Relaxed structures: amorphous In45Zn30Sn25 oxide

A learned potential made each cell by melting and quenching, and DFT then relaxed it at 0 K.

A cell of the glass, with its volume free (In18O59Sn10Zn12), relaxed in r2SCAN+rVV10:
99
Lattice="10.9155 0 0 0 10.9155 0 0 0 10.9155" pbc="T T T"
O 6.702 4.27 0.003
In 0.765 10.1 0.128
O 0.97 2.977 0.194
In 8.662 5.002 0.342
O 5.194 0.954 0.775
O 10.279 8.66 0.934
O 9.833 0.499 1.084
O 5.512 6.81 1.086
O 4.434 9.316 1.193
O 8.4 6.816 1.322
Sn 10.265 2.401 1.363
In 2.463 4.054 1.377
O 7.369 9.281 1.441
Sn 3.576 0.17 1.613
In 5.605 4.808 1.718
In 0.087 6.796 1.826
O 9.175 3.926 2.098
O 1.646 10.669 2.205
O 2.987 2.138 2.375
Sn 6.842 7.547 2.427
O 1.925 7.614 2.419
In 9.125 9.879 2.374
O 0.961 4.89 2.525
O 6.101 2.992 2.6
O 3.814 4.922 2.714
O 10.884 2.31 3.265
O 6.768 5.669 3.443
Zn 1.636 1.393 3.529
Zn 1.633 9.223 3.463
O 4.392 0.147 3.59
O 10.002 6.305 3.628
In 3.386 6.781 3.587
In 4.582 2.267 3.814
Zn 7.33 3.729 3.845
Sn 10.467 4.311 3.816
O 5.272 7.836 3.827
O 10.575 9.295 3.886
O 8.574 0.273 4.026
O 7.973 8.238 4.052
O 8.852 3.844 4.889
Sn 9.75 7.696 5.031
O 2.76 8.759 4.976
In 4.719 9.54 5.016
Sn 10.165 0.044 5.223
O 1.116 0.595 5.206
O 6.149 2.583 5.324
In 6.747 6.716 5.311
O 3.35 2.421 5.527
O 3.28 5.931 5.487
In 7.319 0.952 5.626
O 0.521 3.969 5.642
O 0.566 6.92 5.868
O 8.547 6.847 6.376
O 10.157 9.334 6.425
O 6.064 10.466 6.37
O 9.203 1.262 6.528
Zn 9.612 3.191 6.501
Sn 1.669 5.297 6.566
O 5.421 7.989 6.573
O 5.971 5.304 6.706
In 1.472 8.61 6.752
In 2.173 1.307 6.887
In 4.8 2.982 6.969
Sn 4.333 6.432 7.222
O 3.381 4.516 7.617
O 2.27 10.255 7.57
O 2.491 7.078 7.85
Zn 6.346 9.197 7.927
Zn 9.488 6.228 7.957
O 9.373 4.208 8.073
O 3.831 1.491 8.292
O 1.129 2.314 8.406
Zn 9.649 9.352 8.377
O 6.15 3.19 8.484
O 0.915 5.134 8.477
O 10.709 7.686 8.518
In 6.753 5.118 8.764
Zn 3.511 10.459 9.014
O 4.956 6.288 9.167
O 7.87 9.08 9.162
Sn 10.852 3.584 9.321
O 4.965 9.252 9.385
O 10.514 10.723 9.408
Zn 3.666 4.78 9.536
O 8.271 6.231 9.52
Sn 1.177 6.799 9.661
Zn 2.589 2.057 9.817
O 7.168 0.801 9.941
Zn 8.998 0.729 9.987
O 2.012 8.489 10.326
In 5.874 2.38 10.383
O 9.337 2.874 10.476
Zn 8.544 7.975 10.635
O 2.573 0.298 10.662
O 3.863 3.335 10.748
O 2.66 5.899 10.793
In 4.006 7.727 10.806
O 10.738 5.747 10.858
In 6.159 10.159 10.907

A cell of the glass, with its volume free (In18O59Sn10Zn12), relaxed in r2SCAN+rVV10:
99
Lattice="10.9378 0 0 0 10.9378 0 0 0 10.9378" pbc="T T T"
O 6.051 10.411 0.037
O 1.269 8.157 0.1
In 9.617 10.428 0.243
O 4.966 1.913 0.585
O 4.971 5.235 0.644
Zn 8.31 7.501 0.803
O 2.759 0.236 1.048
In 0.542 1.944 1.322
In 8.694 4.413 1.368
O 3.461 7.834 1.422
O 7.124 2.917 1.538
O 3.228 3.391 1.53
O 6.599 7.872 1.755
In 1.859 9.385 1.844
O 0.045 10.886 1.804
Sn 5.272 3.697 1.868
Zn 6.529 9.804 1.871
O 8.486 9.831 1.891
Zn 4.952 6.768 2.026
O 9.805 2.839 2.124
O 8.916 6.27 2.412
In 3.353 1.376 2.765
O 5.543 0.098 2.932
Zn 2.23 4.397 2.867
O 6.102 5.225 2.995
O 0.302 8.615 3.043
O 0.489 5.048 3.068
O 1.5 2.36 3.163
Sn 9.774 10.09 3.442
O 4.887 2.654 3.56
In 7.276 7.05 3.598
Zn 10.717 3.331 3.736
O 2.77 10.499 3.711
In 10.646 6.779 3.788
O 3.585 5.385 3.874
O 5.086 7.892 4.068
O 8.53 0.639 4.192
In 6.666 1.514 4.164
O 8.82 8.41 4.367
In 4.697 9.935 4.509
In 5.344 4.496 4.902
Sn 3.432 7.057 4.949
O 10.808 10.659 5.09
O 7.086 3.322 5.173
O 1.482 6.956 5.231
O 9.979 3.129 5.438
O 7.016 6.13 5.443
Zn 1.682 10.314 5.432
O 5.732 0.331 5.709
O 9.98 6.268 5.844
O 3.241 8.95 5.756
In 8.459 4.625 6.049
In 9.424 1.069 6.087
O 4.503 3.37 6.426
In 9.102 8.368 6.454
O 4.291 6.273 6.564
Zn 0.201 3.583 6.91
O 8.605 10.27 7.027
Sn 0.753 6.575 7.078
In 6.159 7.022 7.216
O 1.589 4.77 7.31
O 0.069 8.499 7.341
O 2.15 10.861 7.352
O 7.846 1.876 7.508
Zn 3.492 4.631 7.487
In 6.724 10.87 7.496
O 10.766 1.8 7.659
In 5.99 2.935 7.794
O 9.458 4.357 7.842
O 5.571 9.055 7.789
In 3.381 9.217 7.793
O 6.665 5.092 7.939
O 8.044 7.452 7.967
O 2.219 7.575 8.505
Sn 1.215 0.958 8.812
O 5.625 1.029 8.996
Zn 8.815 5.898 8.994
O 10.776 6.429 8.967
O 4.461 4.083 9.108
In 9.26 2.721 9.152
Sn 0.14 8.394 9.397
O 2.921 1.732 9.521
O 4.965 7.047 9.645
O 0.246 10.385 9.676
O 7.06 3.314 9.775
Zn 5.701 8.846 9.839
O 3.683 9.479 9.847
Sn 5.998 5.21 9.873
O 0.375 2.196 10.223
Zn 0.481 5.042 10.282
O 8.611 1.065 10.351
O 9.348 8.502 10.448
Sn 4.098 0.402 10.467
Zn 3.191 3.572 10.49
O 9.75 4.334 10.527
O 2.268 5.349 10.542
Sn 3.007 7.228 10.465
O 7.689 5.944 10.672
Sn 6.788 1.606 10.8

A cell of the glass, with its volume free (In18O59Sn10Zn12), relaxed in r2SCAN+rVV10:
99
Lattice="10.8915 0 0 0 10.8915 0 0 0 10.8915" pbc="T T T"
O 10.763 1.891 0.207
O 1.577 8.845 0.156
O 4.933 9.045 0.163
O 10.131 7.211 0.295
In 4.573 3.634 0.469
O 0.808 4.607 0.532
O 5.093 5.928 0.649
Zn 8.298 7.825 0.692
In 0.765 10.879 0.703
O 4.621 1.304 0.753
Sn 9.849 5.318 1.125
O 2.622 6.192 1.424
O 7.82 9.534 1.42
O 2.889 3.035 1.604
In 9.025 1.822 1.703
Zn 5.918 9.476 1.838
O 8.242 6.312 1.929
In 1.323 7.837 1.937
O 2.277 10.641 2.202
O 9.638 3.657 2.338
O 10.389 0.395 2.494
Sn 3.593 1.257 2.532
In 1.69 4.495 2.485
Sn 4.346 6.425 2.471
O 0.185 6.122 2.683
O 5.876 4.996 2.964
O 5.727 7.763 3.059
O 5.001 10.591 3.197
O 7.84 0.817 3.325
O 0.041 8.794 3.284
In 8.948 9.861 3.262
O 2.938 7.677 3.502
O 4.944 2.322 3.59
Sn 7.233 6.408 3.669
O 3.484 5.116 3.874
In 1.003 10.709 4.008
Zn 3.831 9.313 4.075
O 2.291 1.549 4.208
Zn 10.024 3.825 4.166
O 8.297 8.093 4.219
In 10.106 7.057 4.304
O 1.029 4.301 4.437
Sn 6.27 1.043 4.552
O 8.808 5.378 4.605
Sn 5.155 4.078 4.654
O 6.738 2.947 5.231
In 2.247 6.314 5.201
O 2.337 9.632 5.286
O 10.276 10.349 5.382
O 6.295 5.672 5.46
O 4.94 0.135 5.833
O 9.762 2.937 5.823
In 1.989 3.011 5.792
O 0.4 7.022 6.009
O 7.42 0.358 6.145
O 4.016 3.688 6.273
In 8.043 4.167 6.304
In 9.343 1.021 6.4
O 3.621 6.941 6.62
Zn 5.575 7.028 6.631
Zn 10.868 8.947 6.648
In 3.077 0.031 6.7
O 1.792 4.898 6.912
O 6.57 8.556 6.903
O 1.733 1.463 7.125
Sn 6.067 10.425 7.49
O 8.942 5.576 7.609
Sn 0.026 5.415 7.763
In 3.741 5.062 7.931
Zn 2.832 8.178 7.992
O 9.763 8.221 8.097
O 1.266 9.375 8.134
O 7.777 3.149 8.187
O 4.08 9.723 8.163
O 9.879 0.843 8.341
Zn 7.918 8.262 8.282
O 5.675 5.904 8.375
Zn 0.816 0.412 8.56
O 5.267 1.035 8.653
O 0.23 3.621 8.685
O 0.94 6.597 9.051
O 7.185 9.929 9.069
In 7.443 5.083 9.301
O 3.457 6.947 9.36
Zn 6.575 2.09 9.463
In 9.445 2.58 9.462
Sn 0.092 8.352 9.693
O 3.164 4.122 9.764
O 2.127 0.805 10.029
O 7.298 7.207 9.97
Sn 5.268 7.28 10.088
In 4.12 10.829 10.099
In 1.512 2.921 10.275
O 6.231 3.727 10.341
Zn 2.158 5.869 10.44
O 9.002 4.445 10.471
O 10.112 9.966 10.512
Zn 8.281 10.51 10.475
O 8.023 1.513 10.792

A cell of the glass, with its volume free (In18O59Sn10Zn12), relaxed in r2SCAN+rVV10:
99
Lattice="10.7421 0 0 0 10.7421 0 0 0 10.7421" pbc="T T T"
O 9.738 5.199 0.131
O 8.771 10.601 0.115
Zn 4.224 0.301 0.185
In 10.143 9.059 0.616
O 5.139 4.12 0.733
O 1.993 4.182 0.695
In 6.08 5.929 0.831
O 3.845 6.747 0.806
O 6.185 8.104 0.802
O 10.303 2.39 0.875
O 3.734 1.879 1.226
In 8.403 3.372 1.219
O 1.174 8.049 1.155
O 3.461 9.528 1.325
In 1.671 2.038 1.434
O 6.671 2.001 1.632
In 7.077 10.585 1.62
Zn 9.742 6.181 1.817
O 0.774 0.021 1.922
O 7.803 5.276 1.858
In 2.323 5.816 2.033
O 9.137 7.968 2.103
Sn 4.738 8.167 2.267
Sn 5.014 3.016 2.412
Sn 1.891 9.244 2.758
O 8.697 10.42 2.856
O 0.456 5.666 2.999
O 5.639 9.857 3.033
In 10.159 1.121 3.171
O 3.488 4.401 3.199
O 5.586 6.628 3.249
O 8.905 2.762 3.263
O 3.004 7.58 3.255
O 1.059 2.522 3.46
Zn 7.338 5.828 3.676
O 4.369 1.845 3.912
O 6.049 4.012 3.906
Zn 10.454 4.08 3.883
Sn 9.257 8.822 3.984
O 0.505 8.483 4.07
O 2.738 10.4 4.219
Zn 2.736 2.839 4.336
Sn 4.837 0.077 4.676
O 8.542 4.701 4.765
In 4.405 5.529 4.816
O 8.328 7.18 4.757
Sn 7.501 3.018 4.887
O 10.243 0.071 5.006
Zn 1.215 6.861 5.011
O 6.861 1.127 5.065
O 7.933 9.511 5.399
O 0.413 4.808 5.61
O 4.873 8.982 5.56
Zn 1.377 10.612 5.604
O 2.877 6.502 5.893
O 3.311 3.633 6.003
In 6.661 8.021 5.986
Sn 8.582 0.43 6.236
O 9.074 2.423 6.17
In 9.386 5.865 6.207
O 5.919 6.13 6.198
O 10.602 7.469 6.536
O 4.359 0.638 6.594
O 1.533 1.456 6.907
In 1.256 3.457 6.854
O 6.633 3.483 6.912
In 4.716 2.617 7.206
O 1.788 9.62 7.28
In 4.2 9.447 7.508
O 9.505 10.079 7.683
Zn 6.155 5.291 7.929
In 2.866 6.151 7.917
O 7.58 1.061 7.981
O 8.774 5.017 7.973
O 6.421 8.896 7.993
Sn 8.34 3 8.071
Sn 0.106 8.614 8.143
O 4.359 4.695 8.436
Sn 1.846 0.52 8.634
O 1.698 4.491 8.57
O 10.2 2.526 8.727
O 4.077 7.711 8.745
O 1.402 7.333 9.027
In 7.823 9.987 9.083
O 4.59 2.042 9.202
O 3.368 10.197 9.384
O 9.318 8.1 9.523
O 6.765 6.171 9.568
Zn 8.727 6.219 9.574
Zn 5.828 7.898 9.592
O 0.512 10.155 9.695
O 1.817 1.993 9.976
O 7.681 3.127 9.973
Zn 10.056 1.117 10.106
In 3.555 3.627 10.09
In 0.364 3.936 10.063
Zn 6.24 1.925 10.206
In 2.713 8.256 10.391
O 6.121 10.694 10.493

A cell of the glass, with its volume free (In18O59Sn10Zn12), relaxed in r2SCAN+rVV10:
99
Lattice="10.8874 0 0 0 10.8874 0 0 0 10.8874" pbc="T T T"
Sn 3.277 9.317 0.025
O 7.102 8.689 0.081
O 0.073 5.062 0.214
Zn 7.597 1.211 0.366
O 7.882 5.501 0.363
O 3.404 0.358 0.745
O 9.226 2.349 0.73
Zn 9.611 9.448 0.654
O 10.865 0.174 1.142
In 3.437 5.864 1.079
Zn 0.656 7.401 1.122
O 6.295 2.3 1.303
O 1.825 9.14 1.414
O 4.612 8.642 1.481
O 8.16 10.566 1.547
Zn 10.408 3.844 1.567
Sn 6.517 9.369 1.924
O 9.841 7.998 2.029
Zn 4.948 1.143 2.093
In 1.712 0.519 2.225
O 3.374 2.395 2.237
O 1.952 6.564 2.343
In 9.558 0.995 2.639
O 4.707 5.151 2.606
O 0.403 2.554 2.722
O 6.976 7.841 3.132
In 2.913 8.507 3.103
O 5.797 10.706 3.127
O 10.08 5.23 3.221
Sn 8.821 6.861 3.212
O 8.175 2.163 3.643
O 7.467 5.371 3.562
Sn 4.216 3.516 3.674
O 2.816 10.569 3.848
Zn 0.928 6.227 3.925
O 0.234 0.368 4.025
Sn 5.733 6.244 4.062
O 4.212 7.479 4.28
In 8.766 3.941 4.414
O 5.119 1.901 4.461
O 1.246 8.225 4.458
O 8.381 10.281 4.61
In 6.976 0.91 4.788
In 0.891 2.479 4.763
O 2.694 3.522 4.96
O 5.146 4.626 5.141
O 9.057 7.466 5.164
Sn 1.138 10.01 5.319
In 3.963 0.508 5.572
O 0.765 5.506 5.636
Sn 7.59 8.871 5.677
O 10.081 2.957 5.767
O 6.372 7.231 5.844
Zn 4.557 8.387 5.948
O 5.766 10.026 5.894
O 1.801 1.118 6.134
O 2.962 9.692 6.317
O 8.298 4.73 6.364
In 3.892 3.805 6.743
In 10.002 6.193 6.702
Zn 2.033 6.396 6.738
O 7.665 1.643 6.827
O 0.056 10.095 7.088
O 4.356 1.815 7.192
O 3.618 7.29 7.314
Sn 9.051 3.15 7.531
In 6.907 5.937 7.469
O 7.88 9.377 7.614
O 0.593 7.347 7.708
O 5.343 4.736 7.92
O 2.551 4.837 8.015
Zn 8.745 0.205 8.067
In 1.166 0.835 8.075
Zn 3.155 9.007 8.09
O 8.661 6.774 8.239
In 6.12 1.999 8.296
O 10.079 1.648 8.428
O 10.325 4.565 8.351
Sn 0.038 8.863 8.8
O 6.012 7.38 8.856
O 7.635 3.426 8.982
In 4.12 6.085 9.003
Sn 6.5 9.333 9.117
O 4.533 9.746 9.323
O 1.813 9.849 9.268
O 7.058 0.393 9.454
In 1.175 4.206 9.488
O 1.495 2.059 9.744
O 9.754 10.236 9.661
O 5.024 2.747 9.843
In 9.446 5.892 9.958
O 2.983 7.33 10.381
O 10.485 7.75 10.406
Zn 10.422 1.317 10.462
O 5.177 5.579 10.806
Zn 6.595 6.856 10.783
In 3.35 2.338 10.871
In 6.527 3.89 10.864
O 2.717 4.298 10.87

A cell of the glass, with its volume free (In18O59Sn10Zn12), relaxed in r2SCAN+rVV10:
99
Lattice="10.7923 0 0 0 10.7923 0 0 0 10.7923" pbc="T T T"
O 2.578 3.014 0.047
O 8.858 10.12 0.059
In 8.373 3.322 0.272
O 4.038 5.94 0.452
O 3.245 10.762 0.459
O 1.667 8.302 0.605
Zn 1.822 1.329 0.69
O 6.384 3.766 0.719
O 9.829 7.119 0.74
Zn 5.979 5.662 0.753
In 10.595 9.16 0.896
O 5.887 0.538 1.325
Zn 3.368 4.333 1.278
Zn 3.064 7.326 1.417
O 9.29 4.623 1.7
In 0.479 5.445 1.677
O 7.502 8.489 1.685
O 8.325 1.932 1.932
In 7.918 10.598 2.031
Zn 4.156 10.451 2.086
In 6.009 2.467 2.236
In 8.494 6.554 2.405
O 3.985 3.014 2.506
O 4.046 8.572 2.534
O 1.382 1.113 2.59
O 2.434 5.808 2.586
O 6.503 6.045 2.578
O 9.892 9.8 2.765
O 0.864 3.719 3.007
In 6.018 8.031 3.074
In 9.626 3.091 3.212
O 10.651 6.351 3.537
O 3.861 0.482 3.777
Sn 2.71 2.14 3.774
O 6.752 10.045 3.83
Sn 0.332 0.087 3.991
O 6.364 2.18 4.245
O 1.322 9.146 4.162
Sn 1.629 5.182 4.347
Zn 10.419 8.173 4.307
O 9.719 1.44 4.425
O 8.368 4.358 4.359
O 8.415 7.48 4.489
In 3.205 8.472 4.551
O 5.105 7.666 4.845
In 5.441 0.426 5.117
O 2.664 3.626 5.119
O 1.54 1.168 5.294
Zn 7.777 9.212 5.278
Sn 6.969 3.575 5.511
In 9.373 5.864 5.544
O 2.669 6.532 5.553
O 9.704 9.797 5.607
O 0.232 4.577 5.666
Zn 4.859 6.188 5.924
O 5.225 4.339 6.065
O 3.839 9.694 6.13
Zn 9.377 0.957 6.282
Zn 1.066 2.922 6.341
O 10.755 7.357 6.29
O 4.333 1.713 6.393
O 6.497 10.119 6.627
O 7.769 2.201 6.722
O 7.947 4.996 6.925
In 2.629 0.48 7.004
O 5.895 7.278 7.331
In 1.663 6.54 7.437
O 10.473 2.072 7.468
Sn 10.189 8.922 7.479
Sn 4.327 3.321 7.697
Sn 4.959 9.023 7.737
O 1.059 10.065 7.785
O 2.353 2.488 7.983
O 9.009 10.495 8.024
In 9.134 3.525 8.072
In 7.056 0.729 8.179
O 0.062 4.998 8.213
O 2.833 4.931 8.281
Sn 7.059 6.109 8.499
O 8.766 7.46 8.452
O 3.373 7.766 8.481
O 3.702 10.44 8.645
O 5.459 4.828 8.699
O 5.445 2.033 8.85
O 0.538 7.798 8.885
Zn 4.089 6.125 9.341
O 6.158 9.863 9.323
O 8.212 2.02 9.409
Sn 1.412 3.768 9.395
In 10.012 0.849 9.496
O 8.509 4.975 9.603
Sn 10.103 6.347 9.644
In 2.15 9.332 9.627
In 4.844 0.643 10.213
O 10.557 2.843 10.173
O 6.542 6.999 10.204
O 0.995 5.456 10.517
Zn 7.423 8.739 10.453
O 0.728 10.761 10.544
